Relaxed crystal structures

Ti7Ni6 (R-3m), relaxed in r2SCAN:
{"group": "R-3m", "cell": {"a": 4.842, "c": 25.944}, "sites": [["Ti", "3a", 0, 0, 0], ["Ti", "6c", 0, 0, 0.166], ["Ti", "6c", 0, 0, 0.3442], ["Ti", "6c", 0, 0, 0.4495], ["Ni", "18h", 0.1639, 0.8361, 0.7442]]}

Ti4VGe3 (P6322), relaxed in r2SCAN:
{"group": "P6_322", "cell": {"a": 7.491, "c": 5.109}, "sites": [["Ti", "6g", 0.2506, 0, 0], ["Ge", "6g", 0.6087, 0, 0], ["Ti", "2c", "1/3", "2/3", 0.25], ["V", "2d", "1/3", "2/3", 0.75]]}

Ti6TlBi (Pm-3), relaxed in r2SCAN:
{"group": "Pm-3", "cell": {"a": 5.311}, "sites": [["Ti", "6f", 0.2457, 0, 0.5], ["Tl", "1a", 0, 0, 0], ["Bi", "1b", 0.5, 0.5, 0.5]]}
